Relaxed structures: Fm-3m Ir(111) on R-3m Bi(0001)

3 cells of Ir(111) on 1 of Bi(0001), with [11-2] along [1-210]; the film is strained by −3.6% and −3.6% in the plane and +1.9% along its normal. The learned potential PET-MAD placed the film on the substrate, for up to three pairs of terminations. DFT then relaxed up to 6 Å on each side of the interface, with the rest of the substrate held and the rest of the film rigid, and the same atoms of each slab alone.

The interface (Bi6Ir18), relaxed in r2SCAN+rVV10:
24
Lattice="4.5237 0 0 -2.2618 3.9176 0 0 0 38.4" pbc="T T F"
Bi -0.006 2.616 7.525
Bi 4.516 0.007 9.125
Bi 2.259 1.305 11.672
Bi -0.056 2.642 13.339
Bi -2.216 3.86 15.541
Bi 2.254 1.276 17.269
Ir 3.035 0.011 19.708
Ir 0.761 1.33 19.697
Ir -1.482 2.644 19.712
Ir 0.018 0.021 21.933
Ir 0.015 2.632 21.942
Ir 2.277 1.33 21.962
Ir 1.526 0.029 24.195
Ir -0.738 1.334 24.198
Ir 1.525 2.64 24.193
Ir 3.029 0.02 26.453
Ir 0.767 1.326 26.453
Ir -1.495 2.632 26.453
Ir 0.016 0.019 28.691
Ir 2.277 1.325 28.691
Ir 0.016 2.63 28.691
Ir 1.521 0.018 30.908
Ir -0.741 1.324 30.908
Ir 1.521 2.63 30.908

The strained slab of Fm-3m Ir(111) alone (Ir18), relaxed in r2SCAN+rVV10:
18
Lattice="4.5237 0 0 -2.2618 3.9176 0 0 0 25.6" pbc="T T F"
Ir 3.023 0.009 7.202
Ir 0.761 1.314 7.202
Ir -1.501 2.62 7.202
Ir 0.009 0.013 9.426
Ir 2.271 1.319 9.425
Ir 0.009 2.625 9.426
Ir 1.52 0.018 11.669
Ir -0.742 1.324 11.669
Ir 1.52 2.63 11.669
Ir 3.024 0.013 13.932
Ir 0.762 1.319 13.932
Ir -1.5 2.625 13.932
Ir 0.01 0.012 16.169
Ir 2.272 1.318 16.169
Ir 0.01 2.624 16.169
Ir 1.516 0.011 18.387
Ir -0.746 1.317 18.387
Ir 1.516 2.623 18.387
